Relaxed structures: P3112 V6C5(0001) on P-3m1 HfTe2(0001)

4 cells of V6C5(0001) on 7 of HfTe2(0001), with [2-1-10] along [5-4-10]; the film is strained by +3.3% and +3.3% in the plane and −1.9% along its normal. The learned potential PET-MAD placed the film on the substrate, for up to three pairs of terminations. DFT then relaxed up to 6 Å on each side of the interface, with the rest of the substrate held and the rest of the film rigid, and the same atoms of each slab alone.

The interface (60 C, 14 Hf, 28 Te and 72 V atoms), relaxed in r2SCAN+rVV10:
174
Lattice="-1.982 10.2989 0 -7.9281 -6.8659 0 0 0 40.32" pbc="T T F"
Te -7.931 -2.292 7.406
Te -3.967 -2.292 7.406
Te -5.949 1.141 7.406
Te -1.985 1.141 7.406
Te -7.931 4.574 7.406
Te -3.967 4.574 7.406
Te -1.985 8.007 7.406
Hf -5.95 -3.442 9.161
Hf -7.932 -0.009 9.161
Hf -3.968 -0.009 9.161
Hf -5.95 3.424 9.161
Hf -1.986 3.424 9.161
Hf -3.968 6.857 9.161
Hf -1.986 10.29 9.161
Te -7.932 -4.578 10.908
Te -5.95 -1.145 10.908
Te -1.986 -1.145 10.908
Te -7.932 2.288 10.908
Te -3.968 2.288 10.908
Te -5.95 5.721 10.908
Te -1.986 5.721 10.908
Te -2.139 1.051 14.046
Te -2.105 8.044 13.999
Te -5.887 1.167 14.113
Te -4.019 4.44 14.086
Te -7.714 -2.343 14.434
Te -4.189 -2.271 14.448
Te -7.897 4.786 14.494
Hf -0.126 -0.012 15.686
Hf -7.961 0.169 15.69
Hf -1.971 3.269 15.739
Hf -4.058 6.748 15.678
Hf -5.942 3.37 15.913
Hf -4.028 0.065 16.031
Hf -5.593 -3.21 16.962
Te -1.969 5.685 17.184
Te -2.035 -1.399 17.605
Te -8.215 2.416 17.561
Te -7.987 -4.512 17.721
Te -3.716 2.277 17.776
Te -6.263 -0.576 17.854
Te -5.464 5.377 17.908
C -5.312 -2.978 19.116
C -2.336 5.626 19.23
C -1.464 0.463 19.297
C -6.324 2.136 19.313
V -6.86 -2.477 20.245
V -6.068 0.55 20.32
V -2.952 1.004 20.306
V -7.89 2.646 20.29
V -2.067 3.984 20.323
V -7.025 5.722 20.258
V -3.959 6.07 20.298
V -3.132 9.199 20.282
V -8.14 -5.352 20.395
V -4.139 -1.933 20.438
V -5.174 3.176 20.441
V -9.138 -0.217 20.504
C -6.714 -4.162 21.351
C -8.693 -1.857 21.42
C -5.697 -1.306 21.401
C -2.777 -0.72 21.398
C -7.723 0.975 21.404
C -4.739 1.586 21.442
C -1.742 2.143 21.407
C -9.69 3.313 21.392
C -6.709 3.852 21.397
C -3.744 4.406 21.374
C -5.728 6.73 21.4
C -2.757 7.283 21.411
V -8.395 -3.435 22.528
V -7.232 -0.796 22.504
V -4.441 0.006 22.536
V -9.406 1.743 22.528
V -3.268 2.668 22.512
V -8.231 4.383 22.474
V -5.436 5.152 22.534
V -4.275 7.798 22.504
V -5.525 -3.136 22.562
V -1.569 0.31 22.599
V -6.529 2.019 22.609
V -2.558 5.445 22.597
C -7.059 -2.45 23.75
C -8.064 2.713 23.749
C -7.062 5.57 23.746
C -6.07 0.415 23.758
C -3.102 0.993 23.755
C -2.099 3.851 23.756
C -4.095 6.138 23.751
C -3.099 9.003 23.752
V -5.903 -1.246 24.931
V -1.939 2.187 24.931
V -6.894 3.903 24.931
V -2.93 7.336 24.931
V -6.592 -4.053 24.952
V -8.675 -2.018 25.044
V -2.628 -0.62 24.952
V -7.583 1.097 24.952
V -4.711 1.415 25.044
V -9.666 3.132 25.044
V -3.619 4.53 24.952
V -5.702 6.565 25.044
C -8.375 -3.593 26.095
C -5.365 -3.016 26.096
C -7.423 -0.737 26.095
C -4.411 -0.16 26.095
C -1.401 0.417 26.096
C -9.366 1.557 26.095
C -6.356 2.133 26.096
C -3.458 2.696 26.095
C -8.414 4.412 26.095
C -5.402 4.99 26.095
C -2.392 5.566 26.096
C -4.449 7.845 26.095
V -8.067 -5.166 27.146
V -4.103 -1.733 27.146
V -9.058 -0.017 27.146
V -5.094 3.416 27.146
V -6.885 -2.5 27.241
V -2.921 0.933 27.241
V -7.876 2.649 27.241
V -3.912 6.082 27.241
V -6.192 0.288 27.26
V -2.228 3.721 27.26
V -7.183 5.437 27.26
V -3.219 8.87 27.26
C -6.72 -4.176 28.432
C -5.732 -1.32 28.434
C -2.756 -0.743 28.432
C -7.711 0.974 28.432
C -1.768 2.113 28.434
C -6.723 3.83 28.434
C -3.747 4.407 28.432
C -2.759 7.263 28.434
V -8.344 -3.75 29.563
V -4.38 -0.317 29.563
V -9.335 1.4 29.563
V -5.371 4.833 29.563
V -5.532 -2.963 29.663
V -7.289 -0.631 29.669
V -1.568 0.47 29.663
V -6.523 2.186 29.663
V -3.325 2.801 29.669
V -8.28 4.518 29.669
V -2.559 5.619 29.663
V -4.316 7.951 29.669
C -8.04 -5.333 30.799
C -7.048 -2.415 30.787
C -4.075 -1.901 30.799
C -9.031 -0.184 30.799
C -6.082 0.439 30.786
C -3.084 1.018 30.787
C -8.039 2.735 30.787
C -5.066 3.249 30.799
C -2.118 3.872 30.786
C -7.073 5.589 30.786
C -4.075 6.168 30.787
C -3.109 9.022 30.786
V -8.682 -2.009 31.727
V -4.718 1.424 31.727
V -9.673 3.141 31.727
V -5.709 6.574 31.727
V -5.59 -1.156 31.849
V -1.626 2.276 31.849
V -6.581 3.993 31.849
V -2.617 7.426 31.849
V -6.91 -4.076 31.85
V -2.945 -0.643 31.85
V -7.901 1.074 31.85
V -3.936 4.506 31.85
C -8.387 -3.547 32.94
C -4.423 -0.114 32.94
C -9.378 1.602 32.94
C -5.414 5.035 32.94

The strained slab of P3112 V6C5(0001) alone (60 C and 72 V atoms), relaxed in r2SCAN+rVV10:
132
Lattice="-1.982 10.2989 0 -7.9281 -6.8659 0 0 0 26.88" pbc="T T F"
C -5.411 -3.016 6.592
C -1.447 0.417 6.592
C -6.402 2.134 6.592
C -2.438 5.567 6.592
V -6.907 -2.513 7.634
V -6.077 0.585 7.635
V -2.943 0.92 7.634
V -7.899 2.637 7.634
V -2.113 4.018 7.635
V -7.068 5.735 7.635
V -3.934 6.07 7.634
V -3.104 9.168 7.635
V -8.17 -5.389 7.765
V -4.205 -1.956 7.765
V -9.161 -0.239 7.765
V -5.197 3.193 7.765
C -6.741 -4.177 8.722
C -8.725 -1.857 8.743
C -5.745 -1.309 8.731
C -2.777 -0.744 8.722
C -7.732 0.972 8.722
C -4.761 1.576 8.743
C -1.781 2.124 8.731
C -9.716 3.292 8.743
C -6.736 3.841 8.731
C -3.768 4.405 8.722
C -5.752 6.725 8.743
C -2.772 7.274 8.731
V -8.429 -3.442 9.89
V -7.27 -0.785 9.855
V -4.465 -0.009 9.89
V -9.42 1.707 9.89
V -3.305 2.648 9.855
V -8.261 4.364 9.855
V -5.456 5.14 9.89
V -4.297 7.797 9.855
V -5.551 -3.135 9.951
V -1.587 0.298 9.951
V -6.542 2.014 9.951
V -2.578 5.447 9.951
C -7.094 -2.453 11.1
C -6.093 0.408 11.101
C -3.13 0.98 11.1
C -8.085 2.696 11.1
C -2.129 3.841 11.101
C -7.084 5.557 11.101
C -4.121 6.129 11.1
C -3.12 8.99 11.101
V -6.62 -4.065 12.298
V -5.931 -1.258 12.277
V -2.656 -0.632 12.298
V -7.611 1.085 12.298
V -1.967 2.175 12.277
V -6.922 3.891 12.277
V -3.647 4.518 12.298
V -2.958 7.324 12.277
V -8.703 -2.03 12.39
V -4.739 1.403 12.39
V -9.694 3.119 12.39
V -5.73 6.552 12.39
C -8.403 -3.605 13.441
C -5.393 -3.028 13.441
C -7.451 -0.75 13.441
C -4.439 -0.172 13.441
C -1.429 0.404 13.441
C -9.394 1.544 13.441
C -6.384 2.121 13.441
C -3.487 2.683 13.441
C -8.442 4.4 13.441
C -5.43 4.977 13.441
C -2.42 5.554 13.441
C -4.478 7.833 13.441
V -8.095 -5.178 14.492
V -4.131 -1.745 14.492
V -9.086 -0.029 14.492
V -5.122 3.404 14.492
V -6.913 -2.512 14.586
V -6.22 0.276 14.605
V -2.949 0.921 14.586
V -7.904 2.637 14.586
V -2.256 3.709 14.605
V -7.211 5.425 14.605
V -3.94 6.07 14.586
V -3.247 8.858 14.605
C -6.748 -4.188 15.778
C -5.76 -1.332 15.78
C -2.784 -0.755 15.778
C -7.739 0.961 15.778
C -1.796 2.101 15.78
C -6.751 3.817 15.78
C -3.775 4.394 15.778
C -2.787 7.25 15.78
V -8.372 -3.762 16.909
V -4.408 -0.329 16.909
V -9.363 1.387 16.909
V -5.399 4.82 16.909
V -5.56 -2.976 17.009
V -7.317 -0.644 17.015
V -1.596 0.457 17.009
V -6.551 2.174 17.009
V -3.353 2.789 17.015
V -8.308 4.506 17.015
V -2.587 5.607 17.009
V -4.344 7.939 17.015
C -8.068 -5.346 18.145
C -7.076 -2.427 18.132
C -4.104 -1.913 18.145
C -9.059 -0.196 18.145
C -6.11 0.427 18.132
C -3.112 1.006 18.132
C -8.067 2.722 18.132
C -5.095 3.237 18.145
C -2.146 3.86 18.132
C -7.101 5.576 18.132
C -4.103 6.155 18.132
C -3.137 9.009 18.132
V -8.71 -2.021 19.073
V -4.746 1.412 19.073
V -9.701 3.128 19.073
V -5.737 6.561 19.073
V -6.938 -4.088 19.196
V -5.618 -1.169 19.194
V -2.974 -0.655 19.196
V -7.929 1.061 19.196
V -1.654 2.264 19.194
V -6.609 3.981 19.194
V -3.965 4.494 19.196
V -2.645 7.414 19.194
C -8.415 -3.559 20.286
C -4.451 -0.126 20.286
C -9.406 1.59 20.286
C -5.442 5.023 20.286
